Relaxed structures from a DFT study of cyclo[CCHCHCHCHCH] adsorbed on Si-terminated tetragonal MoSi2(112) precovered with 16.9 Si per nm²

They can include metastable forms and reference structures, such as a clean host or a free molecule. Learned potentials proposed many of the starting structures, and made any amorphous part.

A slab (C6H5Mo24Si81), relaxed in rev-vdW-DF2 with the first 48 atoms held:
116
Lattice="12.8556 0 0 -3.222 9.6417 0 0 0 30" pbc="T T F"
Si 3.178 3.18 6
Si 9.606 3.18 6
Si -0.039 6.394 6
Si 6.389 6.394 6
Si 3.172 9.608 6
Si 9.6 9.608 6
Si 5.609 2.397 6.673
Si 12.036 2.397 6.673
Si 2.392 5.611 6.673
Si 8.82 5.611 6.673
Si -0.825 8.825 6.673
Si 5.603 8.825 6.673
Mo 1.581 1.583 7.321
Mo 8.009 1.583 7.321
Mo 4.793 4.797 7.321
Mo 11.22 4.797 7.321
Mo 1.576 8.011 7.321
Mo 8.004 8.011 7.321
Si 3.982 0.769 7.968
Si 10.41 0.769 7.968
Si 0.765 3.983 7.968
Si 7.193 3.983 7.968
Si 3.977 7.197 7.968
Si 10.404 7.197 7.968
Si 3.196 3.199 8.641
Si 9.624 3.199 8.641
Si -0.02 6.413 8.641
Si 6.407 6.413 8.641
Si 3.191 9.627 8.641
Si 9.619 9.627 8.641
Mo 5.597 2.385 9.289
Mo 12.024 2.385 9.289
Mo 2.38 5.599 9.289
Mo 8.808 5.599 9.289
Mo -0.836 8.813 9.289
Mo 5.591 8.813 9.289
Si 1.57 1.571 9.937
Si 7.997 1.571 9.937
Si 4.781 4.785 9.937
Si 11.209 4.785 9.937
Si 1.564 7.999 9.937
Si 7.992 7.999 9.937
Si 4 0.787 10.609
Si 10.428 0.787 10.609
Si 0.784 4.001 10.609
Si 7.212 4.001 10.609
Si 3.995 7.215 10.609
Si 10.423 7.215 10.609
Mo 3.194 3.197 11.327
Mo 9.601 3.177 11.291
Mo -0.005 6.382 11.316
Mo 6.411 6.422 11.316
Mo 3.162 9.617 11.284
Mo 9.619 9.637 11.276
Si 5.578 2.403 11.888
Si 12.006 2.41 11.894
Si 2.383 5.604 11.887
Si -0.808 8.785 11.895
Si 5.586 8.814 11.923
Si 8.841 5.578 11.983
Si 1.601 1.586 12.486
Si 1.632 7.973 12.535
Si 8.011 8.081 12.471
Si 7.99 1.59 12.598
Si 4.808 4.837 12.596
Si 11.157 4.788 12.726
Mo 10.384 0.838 13.232
Mo 7.13 3.965 13.213
Mo 4.01 7.231 13.225
Mo -2.351 7.264 13.206
Mo 4.047 0.725 13.3
Mo 0.817 3.939 13.319
Si 6.789 6.385 13.816
Si 3.18 9.523 13.788
Si 9.456 9.563 13.813
Si 3.17 3.102 13.898
Si 9.455 3.177 13.857
Si 0.038 6.427 13.872
Si 2.717 5.413 14.498
Si -1.17 9.253 14.478
Si 6.02 2.083 14.591
Si 11.624 2.937 14.585
Si 5.438 9.358 14.7
Si 8.734 7.348 15.026
Si 1.118 1.985 15.142
Si 1.077 8.382 15.146
Si 6.053 4.625 15.448
Si 11.074 0.028 15.621
Si 5.383 6.912 15.639
Si -1.68 6.466 15.665
Si 0.369 4.867 15.837
Si 3.424 1.509 15.872
Si 8.229 3.871 15.894
Si 3.151 7.568 16.005
Si 3.916 3.86 16.182
Si -0.884 8.503 16.689
Si 7.022 2.044 16.807
Si 11.645 3.447 16.939
Si 4.477 9.452 16.907
Si -0.307 1.252 16.983
Si 2.369 5.505 17.019
Si 9.846 5.11 17.09
Si 6.585 8.311 17.112
Si 8.878 7.339 17.464
C 6.04 2.578 18.329
H 6.76 4.629 18.393
Si -2.532 9.125 18.353
H 5.117 0.627 18.577
C 6.079 3.893 18.832
C 5.162 1.66 18.937
C 5.255 4.282 19.889
C 4.325 2.053 19.981
H 5.303 5.306 20.264
H 3.632 1.332 20.419
C 4.367 3.366 20.456
H 3.709 3.674 21.27

A slab (C6H5Mo24Si81), relaxed in rev-vdW-DF2 with the first 48 atoms held:
116
Lattice="12.8556 0 0 -3.222 9.6417 0 0 0 30" pbc="T T F"
Si 3.178 3.18 6
Si 9.606 3.18 6
Si -0.039 6.394 6
Si 6.389 6.394 6
Si 3.172 9.608 6
Si 9.6 9.608 6
Si 5.609 2.397 6.673
Si 12.036 2.397 6.673
Si 2.392 5.611 6.673
Si 8.82 5.611 6.673
Si -0.825 8.825 6.673
Si 5.603 8.825 6.673
Mo 1.581 1.583 7.321
Mo 8.009 1.583 7.321
Mo 4.793 4.797 7.321
Mo 11.22 4.797 7.321
Mo 1.576 8.011 7.321
Mo 8.004 8.011 7.321
Si 3.982 0.769 7.968
Si 10.41 0.769 7.968
Si 0.765 3.983 7.968
Si 7.193 3.983 7.968
Si 3.977 7.197 7.968
Si 10.404 7.197 7.968
Si 3.196 3.199 8.641
Si 9.624 3.199 8.641
Si -0.02 6.413 8.641
Si 6.407 6.413 8.641
Si 3.191 9.627 8.641
Si 9.619 9.627 8.641
Mo 5.597 2.385 9.289
Mo 12.024 2.385 9.289
Mo 2.38 5.599 9.289
Mo 8.808 5.599 9.289
Mo -0.836 8.813 9.289
Mo 5.591 8.813 9.289
Si 1.57 1.571 9.937
Si 7.997 1.571 9.937
Si 4.781 4.785 9.937
Si 11.209 4.785 9.937
Si 1.564 7.999 9.937
Si 7.992 7.999 9.937
Si 4 0.787 10.609
Si 10.428 0.787 10.609
Si 0.784 4.001 10.609
Si 7.212 4.001 10.609
Si 3.995 7.215 10.609
Si 10.423 7.215 10.609
Mo 3.178 3.186 11.291
Mo 9.6 3.18 11.288
Mo -0.014 6.383 11.298
Mo 6.421 6.423 11.3
Mo 3.161 9.628 11.269
Mo 9.625 9.639 11.296
Si 5.574 2.413 11.887
Si 12.014 2.412 11.903
Si 2.379 5.596 11.919
Si -0.817 8.789 11.918
Si 5.596 8.822 11.928
Si 8.823 5.585 12.002
Si 1.623 1.596 12.522
Si 1.636 7.974 12.467
Si 8.012 8.09 12.485
Si 7.988 1.599 12.592
Si 4.774 4.823 12.609
Si 11.138 4.789 12.727
Mo 10.393 0.844 13.23
Mo 7.094 3.985 13.23
Mo 4.005 7.242 13.153
Mo -2.362 7.265 13.222
Mo 4.049 0.72 13.288
Mo 0.809 3.941 13.316
Si 6.668 6.421 13.808
Si 3.191 9.563 13.763
Si 3.221 3.156 13.872
Si 9.413 3.17 13.881
Si 0.027 6.383 13.857
Si 9.521 9.592 13.851
Si 5.96 2.144 14.626
Si 11.598 2.994 14.561
Si 2.882 5.383 14.557
Si -1.066 9.19 14.591
Si 5.364 9.408 14.696
Si 1.311 8.234 14.94
Si 8.683 7.357 15.003
Si 1.14 2.066 15.166
Si 5.966 4.663 15.498
Si 11.038 0.038 15.597
Si 5.122 6.956 15.601
Si -1.679 6.49 15.678
Si 3.449 1.571 15.762
Si 8.142 3.8 15.889
Si 0.399 4.922 15.883
Si 3.001 7.631 16.537
Si -0.665 8.421 16.786
Si -0.387 1.337 16.931
Si 6.776 2.102 16.896
Si 11.607 3.534 16.918
Si 2.517 5.31 16.947
Si 4.612 3.317 16.99
Si 9.762 5.101 17.015
Si 6.479 8.317 17.02
Si 4.402 9.537 16.977
Si 8.697 7.244 17.43
Si -2.638 9.063 17.973
H 0.921 1.73 19.847
C -2.37 9.204 19.83
H 10.482 7.061 20.172
C 1.001 0.817 20.444
C -2.266 8.05 20.626
C 1.248 0.915 21.814
C -2.025 8.149 21.996
H 1.362 1.898 22.275
H -1.951 7.243 22.601
C -1.878 9.403 22.591
H -1.69 9.48 23.663

A slab (C6H5Mo24Si81), relaxed in rev-vdW-DF2 with the first 48 atoms held:
116
Lattice="12.8556 0 0 -3.222 9.6417 0 0 0 30" pbc="T T F"
Si 3.178 3.18 6
Si 9.606 3.18 6
Si -0.039 6.394 6
Si 6.389 6.394 6
Si 3.172 9.608 6
Si 9.6 9.608 6
Si 5.609 2.397 6.673
Si 12.036 2.397 6.673
Si 2.392 5.611 6.673
Si 8.82 5.611 6.673
Si -0.825 8.825 6.673
Si 5.603 8.825 6.673
Mo 1.581 1.583 7.321
Mo 8.009 1.583 7.321
Mo 4.793 4.797 7.321
Mo 11.22 4.797 7.321
Mo 1.576 8.011 7.321
Mo 8.004 8.011 7.321
Si 3.982 0.769 7.968
Si 10.41 0.769 7.968
Si 0.765 3.983 7.968
Si 7.193 3.983 7.968
Si 3.977 7.197 7.968
Si 10.404 7.197 7.968
Si 3.196 3.199 8.641
Si 9.624 3.199 8.641
Si -0.02 6.413 8.641
Si 6.407 6.413 8.641
Si 3.191 9.627 8.641
Si 9.619 9.627 8.641
Mo 5.597 2.385 9.289
Mo 12.024 2.385 9.289
Mo 2.38 5.599 9.289
Mo 8.808 5.599 9.289
Mo -0.836 8.813 9.289
Mo 5.591 8.813 9.289
Si 1.57 1.571 9.937
Si 7.997 1.571 9.937
Si 4.781 4.785 9.937
Si 11.209 4.785 9.937
Si 1.564 7.999 9.937
Si 7.992 7.999 9.937
Si 4 0.787 10.609
Si 10.428 0.787 10.609
Si 0.784 4.001 10.609
Si 7.212 4.001 10.609
Si 3.995 7.215 10.609
Si 10.423 7.215 10.609
Mo 3.178 3.186 11.291
Mo 9.6 3.18 11.288
Mo -0.014 6.383 11.298
Mo 6.421 6.423 11.299
Mo 3.161 9.628 11.269
Mo 9.625 9.639 11.298
Si 5.574 2.413 11.887
Si 12.015 2.411 11.903
Si 2.379 5.596 11.919
Si -0.817 8.789 11.918
Si 5.596 8.822 11.928
Si 8.823 5.585 12.002
Si 1.624 1.597 12.522
Si 1.637 7.974 12.464
Si 8.012 8.089 12.486
Si 7.988 1.599 12.592
Si 4.773 4.823 12.608
Si 11.139 4.788 12.727
Mo 10.392 0.844 13.23
Mo 7.094 3.985 13.231
Mo 4.005 7.242 13.153
Mo -2.362 7.265 13.221
Mo 4.049 0.719 13.288
Mo 0.809 3.941 13.315
Si 6.663 6.421 13.806
Si 3.192 9.565 13.762
Si 3.219 3.156 13.872
Si 9.413 3.171 13.882
Si 0.027 6.382 13.857
Si 9.521 9.59 13.854
Si 5.962 2.144 14.627
Si 11.599 2.991 14.561
Si 2.883 5.384 14.558
Si -1.063 9.189 14.594
Si 5.364 9.407 14.697
Si 1.318 8.231 14.934
Si 8.681 7.352 14.999
Si 1.137 2.063 15.169
Si 5.962 4.662 15.497
Si 11.038 0.038 15.597
Si 5.115 6.955 15.601
Si -1.682 6.485 15.675
Si 3.45 1.574 15.76
Si 8.14 3.804 15.89
Si 0.397 4.92 15.881
Si 2.997 7.632 16.544
Si -0.664 8.406 16.783
Si -0.393 1.333 16.938
Si 6.777 2.104 16.896
Si 11.604 3.534 16.916
Si 2.514 5.309 16.947
Si 4.611 3.317 16.993
Si 9.759 5.105 17.02
Si 6.477 8.316 17.018
Si 4.4 9.538 16.975
Si 8.699 7.253 17.425
Si -2.619 9.064 17.972
H -0.538 7.982 19.818
C -2.36 9.158 19.834
H 11.95 0.717 20.21
C -1.267 8.513 20.438
C -0.05 0.202 20.656
C -1.092 8.551 21.821
C 0.126 0.241 22.039
H -0.235 8.047 22.273
C -2.006 9.235 22.623
H 12.267 0.78 22.662
H -1.868 9.266 23.705

A slab (Mo24Si81), relaxed in rev-vdW-DF2 with the first 48 atoms held:
105
Lattice="12.8556 0 0 -3.222 9.6417 0 0 0 30" pbc="T T F"
Si 3.178 3.18 6
Si 9.606 3.18 6
Si -0.039 6.394 6
Si 6.389 6.394 6
Si 3.172 9.608 6
Si 9.6 9.608 6
Si 5.609 2.397 6.673
Si 12.036 2.397 6.673
Si 2.392 5.611 6.673
Si 8.82 5.611 6.673
Si -0.825 8.825 6.673
Si 5.603 8.825 6.673
Mo 1.581 1.583 7.321
Mo 8.009 1.583 7.321
Mo 4.793 4.797 7.321
Mo 11.22 4.797 7.321
Mo 1.576 8.011 7.321
Mo 8.004 8.011 7.321
Si 3.982 0.769 7.968
Si 10.41 0.769 7.968
Si 0.765 3.983 7.968
Si 7.193 3.983 7.968
Si 3.977 7.197 7.968
Si 10.404 7.197 7.968
Si 3.196 3.199 8.641
Si 9.624 3.199 8.641
Si -0.02 6.413 8.641
Si 6.407 6.413 8.641
Si 3.191 9.627 8.641
Si 9.619 9.627 8.641
Mo 5.597 2.385 9.289
Mo 12.024 2.385 9.289
Mo 2.38 5.599 9.289
Mo 8.808 5.599 9.289
Mo -0.836 8.813 9.289
Mo 5.591 8.813 9.289
Si 1.57 1.571 9.937
Si 7.997 1.571 9.937
Si 4.781 4.785 9.937
Si 11.209 4.785 9.937
Si 1.564 7.999 9.937
Si 7.992 7.999 9.937
Si 4 0.787 10.609
Si 10.428 0.787 10.609
Si 0.784 4.001 10.609
Si 7.212 4.001 10.609
Si 3.995 7.215 10.609
Si 10.423 7.215 10.609
Mo 3.193 3.197 11.321
Mo 9.607 3.175 11.287
Mo -0.007 6.382 11.313
Mo 6.41 6.425 11.312
Mo 3.161 9.615 11.282
Mo 9.622 9.638 11.27
Si 5.578 2.397 11.906
Si 12.012 2.415 11.892
Si 2.382 5.603 11.889
Si -0.807 8.786 11.9
Si 5.588 8.818 11.916
Si 8.838 5.572 11.991
Si 1.605 1.589 12.492
Si 1.627 7.97 12.538
Si 8.014 8.076 12.465
Si 7.994 1.59 12.606
Si 4.809 4.831 12.6
Si 11.154 4.786 12.727
Mo 10.399 0.841 13.211
Mo 7.128 3.966 13.204
Mo 4.011 7.234 13.221
Mo -2.357 7.267 13.201
Mo 4.044 0.721 13.301
Mo 0.822 3.937 13.321
Si 6.763 6.384 13.814
Si 3.174 9.514 13.786
Si 9.449 9.564 13.803
Si 3.196 3.105 13.903
Si 9.446 3.188 13.879
Si 0.027 6.426 13.873
Si 2.736 5.408 14.498
Si -1.186 9.28 14.48
Si 6.126 2.043 14.646
Si 11.625 2.94 14.579
Si 5.487 9.309 14.636
Si 8.714 7.346 15.012
Si 1.044 8.384 15.144
Si 1.132 1.994 15.156
Si 6.085 4.64 15.472
Si 11.068 0.04 15.615
Si -1.719 6.446 15.653
Si 5.365 6.914 15.65
Si 0.364 4.879 15.836
Si 3.447 1.53 15.889
Si 8.175 3.715 15.972
Si 3.147 7.627 15.986
Si 3.947 3.886 16.221
Si -0.927 8.48 16.679
Si 4.444 9.581 16.761
Si 11.625 3.47 16.934
Si -0.323 1.277 16.976
Si 6.695 2.098 17.022
Si 2.374 5.548 16.993
Si 9.78 5.091 17.057
Si 6.523 8.367 17.105
Si 8.819 7.336 17.437
Si -2.576 9.117 18.325
